Relaxed point defects in AgCd2GaSe4 (Cm)

Each is one defect in a periodic cell, named by the atoms that it adds and removes. Nearby atoms may have rearranged, and its site needn't be the most stable one. Unless it was free, the lattice is the bulk crystal's, which may come from another functional.

Ga in place of one Se atom (Ag6Cd12Ga7Se23, charge -3), loosely relaxed in r2SCAN+rVV10:
48
Lattice="4.4112 -6.2529 6.6523 4.4112 6.2529 6.6523 -10.911 -6.2529 6.5598" pbc="T T T"
Ga -1.468 -2.073 3.175
Se -1.575 -4.151 4.576
Se -1.588 0.007 4.593
Se -5.729 -4.162 5.259
Se 2.087 -2.099 5.443
Se 2.081 2.098 5.446
Cd 0.689 -4.228 5.999
Cd 0.665 -0.003 6.006
Ag -3.486 -4.817 6.414
Ag 4.387 -2.081 6.715
Ag 4.386 2.099 6.711
Ag -3.029 0.007 7.077
Se -3.06 -2.493 7.936
Se 4.673 -4.232 8.165
Se 4.653 4.241 8.175
Ga -2.705 -6.216 8.317
Se 4.601 0.006 8.277
Se -7.063 -6.263 8.566
Se 0.791 -4.157 8.7
Se 0.603 0.001 8.715
Cd -8.432 -8.359 9.448
Cd -0.875 -2.176 9.374
Cd -0.88 2.169 9.369
Cd -8.42 -4.163 9.453
Ga -4.763 -6.258 9.63
Cd -0.634 -6.226 9.732
Ga 2.965 -4.162 9.823
Ga -4.729 -2.279 9.806
Ga 2.834 -0.001 9.864
Se -4.741 -0.013 10.817
Se -4.88 -8.157 11.209
Se -4.876 -4.349 11.211
Se 2.836 -2.088 11.235
Se -1.294 -2.13 11.919
Se 6.634 -0.002 12.109
Se -0.886 -6.273 12.32
Cd -2.593 -8.222 12.547
Cd -2.587 -4.318 12.549
Cd -2.73 -0.028 12.527
Cd 5.096 -2.024 12.66
Ag -6.194 0.003 13.004
Ag 0.919 -1.4 13.094
Se 1.354 -3.75 14.579
Se -2.577 -8.38 15.237
Se -2.584 -4.139 15.235
Se 5.174 -2.078 15.361
Cd -3.957 -6.26 16.099
Ga -0.315 -3.988 16.453

Ga in place of one Ag atom (Ag5Cd12Ga7Se24, charge +2), loosely relaxed in r2SCAN+rVV10:
48
Lattice="4.4112 -6.2529 6.6523 4.4112 6.2529 6.6523 -10.911 -6.2529 6.5598" pbc="T T T"
Ga -1.623 -2.045 3.051
Se -1.514 -4.125 4.46
Se -1.578 -0.003 4.496
Se 2.136 -2.065 5.393
Se 2.14 2.073 5.395
Se -5.466 -4.154 5.465
Cd 0.689 0.004 5.928
Cd 0.684 -4.09 5.977
Ag -3.13 -4.091 6.644
Ag -3.211 -0.023 6.627
Ga 4.323 -6.255 6.66
Se -2.985 -6.265 8.099
Se 4.623 -4.275 8.059
Se 4.622 4.274 8.061
Se -3.037 -2.038 8.272
Se 4.699 -0.003 8.265
Se -6.967 -6.248 8.577
Se 0.619 -4.161 8.649
Se 0.656 0.008 8.637
Cd -8.4 -8.289 9.427
Cd -8.395 -4.208 9.428
Ga -4.772 -6.25 9.646
Cd -0.817 -6.244 9.551
Cd -0.765 -2.053 9.584
Cd -0.765 2.071 9.583
Ga 2.788 -4.219 9.702
Ga -4.883 -2.186 9.731
Ga 2.823 -0.005 9.701
Se -4.82 -8.279 11.137
Se -4.819 -4.219 11.14
Se 2.9 -2.134 11.113
Se -4.928 0.006 11.335
Se -1.1 -6.24 12.085
Se -1.05 -2.076 12.118
Se 6.615 0.006 12.188
Cd -2.523 -8.336 12.503
Cd -2.523 -4.144 12.505
Cd -2.492 0.01 12.539
Cd 5.098 -2.156 12.63
Ag -6.492 -8.281 13.21
Ag -6.487 -4.23 13.216
Ag 1.285 -2.197 13.299
Se 1.373 -4.245 14.922
Se -2.615 -8.338 15.257
Se -2.615 -4.155 15.256
Se 5.029 -2.077 15.302
Cd -3.95 -6.246 16.157
Ga -0.471 -4.061 16.378

Ga in place of one Cd atom (Ag6Cd11Ga7Se24, charge +1), relaxed in r2SCAN+rVV10:
48
Lattice="4.4112 -6.2529 6.6523 4.4112 6.2529 6.6523 -10.911 -6.2529 6.5598" pbc="T T T"
Ga -1.594 -2.034 3.097
Se -1.63 -4.159 4.461
Se -1.553 0.003 4.546
Se -5.472 -4.202 5.465
Se 2.13 -2.128 5.499
Se 2.128 2.142 5.497
Cd 0.618 -4.182 5.899
Cd 0.748 0.007 5.918
Ag -10.861 -6.263 6.578
Ag -3.14 -4.207 6.659
Se 4.631 -4.183 8.235
Se -3.017 -2.073 8.157
Se 4.662 -0.013 8.214
Se 4.633 4.168 8.233
Se -2.838 -6.256 8.282
Se -6.955 -6.251 8.631
Se 0.623 0.004 8.632
Se 0.544 -8.201 8.704
Se 0.541 -4.295 8.708
Cd -8.426 -8.337 9.507
Ga -0.739 -6.251 9.506
Cd -8.425 -4.164 9.505
Cd -0.799 -2.068 9.565
Cd -0.794 2.079 9.568
Ga -4.786 -6.258 9.747
Ga -4.843 -2.078 9.662
Ga 2.815 -0.001 9.683
Ga 2.816 -4.213 9.75
Se -4.801 -8.355 11.124
Se -4.814 -4.16 11.123
Se 2.776 -2.09 11.118
Se -4.839 0 11.104
Se -1.076 -6.255 11.844
Se -1.076 -2.055 12.114
Se 6.524 0.009 12.155
Cd -2.519 -8.37 12.508
Cd -2.531 -4.146 12.5
Cd 5.029 -2.054 12.54
Cd -2.59 0.002 12.538
Ag -6.441 -8.356 13.232
Ag 1.159 -6.252 13.242
Ag -6.451 -4.178 13.242
Ag 1.252 -2.05 13.308
Se 1.401 -4.179 14.81
Se -2.607 -8.315 15.22
Se -2.604 -4.181 15.217
Cd -4.025 -6.244 16.176
Ga -0.427 -4.18 16.31

Ga in place of one Cd atom (Ag6Cd11Ga7Se24, charge -1), relaxed in r2SCAN+rVV10:
48
Lattice="4.4112 -6.2529 6.6523 4.4112 6.2529 6.6523 -10.911 -6.2529 6.5598" pbc="T T T"
Ag 0.006 0.004 0.02
Ga -1.49 -2.089 3.226
Se -1.591 -4.15 4.518
Se -1.366 0.001 4.65
Se -5.521 -4.185 5.344
Se 2.031 -1.961 5.472
Se 2.021 1.957 5.473
Cd 0.627 -4.165 5.98
Ga 0.745 -0.006 5.964
Ag -3.221 -4.156 6.609
Ag -3.178 0.012 6.571
Ag 4.389 -2.065 6.672
Ag 4.383 2.083 6.664
Se -3.041 -2.072 8.147
Se -3.015 -6.247 8.154
Se 4.631 -4.158 8.2
Se 4.673 0.009 8.19
Se 4.632 4.165 8.204
Se 0.674 0.001 8.441
Se -6.978 -6.25 8.581
Se 0.717 -4.191 8.681
Cd -8.439 -8.302 9.45
Cd -0.757 -2.097 9.442
Cd -0.752 2.099 9.441
Cd -0.774 -6.252 9.517
Cd -8.443 -4.203 9.451
Ga -4.788 -6.257 9.747
Ga -4.805 -2.095 9.741
Ga 2.886 -0.001 9.802
Ga 2.92 -4.165 9.874
Se -4.849 -8.343 11.144
Se -4.851 -4.162 11.141
Se -4.861 -0.001 11.12
Se 2.817 -2.099 11.166
Se -1.114 -2.069 11.996
Se -1.119 -6.253 12.069
Se 6.509 -0.001 12.102
Cd -2.568 -8.358 12.539
Cd -2.57 -4.15 12.537
Cd -2.59 0.001 12.505
Cd 5.033 -2.088 12.631
Ag 1.186 -2.079 13.258
Se 1.373 -4.165 14.801
Se -2.595 -8.365 15.268
Se -2.59 -4.138 15.266
Se 5.134 -2.058 15.334
Cd -4.001 -6.25 16.117
Ga -0.39 -4.163 16.396
